Relaxed crystal structures

Be3AsP (I212121), relaxed in r2SCAN+rVV10:
{"group": "I2_12_12_1", "cell": {"a": 5.193, "b": 5.2, "c": 10.262}, "sites": [["Be", "4c", 0, 0.25, 0.1216], ["Be", "4c", 0, 0.25, 0.3784], ["Be", "4c", 0, 0.25, 0.6199], ["As", "4a", 0.2532, 0, 0.25], ["P", "4b", 0.25, 0.5059, 0]]}

Be3As2 (Pn-3m), relaxed in r2SCAN+rVV10:
{"group": "Pn-3m", "origin": 2, "cell": {"a": 5.271}, "sites": [["As", "4b", 0, 0, 0], ["Be", "6d", 0.25, 0.75, 0.75]]}

Be3AsP (Cc), relaxed in r2SCAN+rVV10:
{"group": "Cc", "cell": {"a": 7.354, "b": 7.355, "c": 6.287, "beta": 125.5}, "sites": [["Be", "4a", 0.875, 0.8825, 0], ["Be", "4a", 0.1236, 0.8675, 0.498], ["Be", "4a", 0.6376, 0.8815, 0.502], ["As", "4a", 0.2574, 0.8739, 0.2492], ["P", "4a", 0.7591, 0.8751, 0.2506]]}

Li2SiAs2 (I-42d), relaxed in r2SCAN+rVV10:
{"group": "I-42d", "cell": {"a": 6.459, "c": 9.333}, "sites": [["Si", "4a", 0, 0, 0], ["Li", "8c", 0, 0, 0.3204], ["As", "8d", 0.1922, 0.25, 0.125]]}
